Relaxed surfaces of Ba3BiCsPb (Pmc21)

Miller indices refer to the conventional cell with roughly a = 5.8 Å, b = 10.4 Å, c = 9.2 Å. A slab's termination, or an adsorbate's site, needn't be the most stable one. Unless it was free, the lattice is the bulk crystal's, which may come from another functional.

A (010) slab (12 Ba, 4 Bi, 4 Cs and 4 Pb atoms), relaxed in r2SCAN+rVV10:
24
Lattice="5.8076 0 0 0 8.9425 0 0 0 36.5558" pbc="T T F"
Cs 2.904 4.057 7.974
Ba 0 7.646 9.434
Bi 0 2.153 9.529
Ba 2.904 1.388 11.198
Pb 2.904 6.732 11.286
Ba 0 4.423 12.211
Ba 0 0.011 13.707
Pb 2.904 2.373 14.538
Ba 2.904 5.924 14.69
Ba 0 3.068 16.535
Bi 0 6.646 16.506
Cs 2.904 0.163 17.722
Cs 2.904 4.635 18.834
Ba 0 7.539 20.021
Bi 0 2.175 20.05
Ba 2.904 1.452 21.866
Pb 2.904 6.844 22.018
Ba 0 4.483 22.848
Ba 0 8.894 24.345
Pb 2.904 2.261 25.269
Ba 2.904 5.859 25.358
Bi 0 6.624 27.027
Ba 0 3.175 27.122
Cs 2.904 8.528 28.582

A (001) slab (12 Ba, 4 Bi, 4 Cs and 4 Pb atoms), relaxed in r2SCAN+rVV10 with the first 12 atoms held:
24
Lattice="5.8076 0 0 0 10.6424 0 0 0 34.0235" pbc="T T F"
Cs 2.904 5.876 12.661
Ba 2.904 1.781 13.956
Bi 0 3.581 14.658
Pb 2.904 9.088 14.89
Ba 0 7.089 15.535
Ba 0 0.724 16.891
Cs 2.904 4.767 17.132
Ba 2.904 8.861 18.427
Bi 0 7.061 19.129
Pb 2.904 1.555 19.361
Ba 0 3.554 20.006
Ba 0 9.918 21.362
Cs 2.904 4.718 8.085
Ba 2.904 9.008 9.2
Bi 0 7.006 9.959
Pb 2.904 1.498 10.551
Ba 0 3.431 10.994
Ba 0 9.903 12.213
Cs 2.904 6.014 21.755
Ba 2.904 1.936 22.869
Bi 0 3.608 23.679
Pb 2.904 9.23 24.236
Ba 0 6.931 24.795
Ba 0 0.521 25.544

A (011) slab (12 Ba, 4 Bi, 4 Cs and 4 Pb atoms), relaxed in r2SCAN+rVV10 with the first 11 atoms held:
24
Lattice="5.8076 0 0 0 13.9007 0 0 0 27.7756" pbc="T T F"
Ba 2.904 4.815 11.043
Bi 0 12.249 11.554
Ba 2.904 10.419 12.175
Ba 0 7.513 12.611
Cs 2.904 0.848 12.686
Bi 0 3.889 12.739
Pb 2.904 8.467 15.036
Ba 0 11.498 15.102
Cs 2.904 4.574 15.396
Ba 0 1.768 15.667
Pb 2.904 13.724 16.459
Ba 0 5.191 8.056
Cs 2.904 12.855 8.068
Pb 2.904 2.769 8.389
Ba 0 9.649 8.922
Pb 2.904 7.947 9.568
Ba 0 1.572 10
Ba 0 7.279 16.832
Ba 2.904 10.477 17.814
Bi 0 4.065 18.418
Ba 2.904 2.448 19.051
Ba 0 13.138 19.079
Bi 0 9.726 19.366
Cs 2.904 7.016 20.307
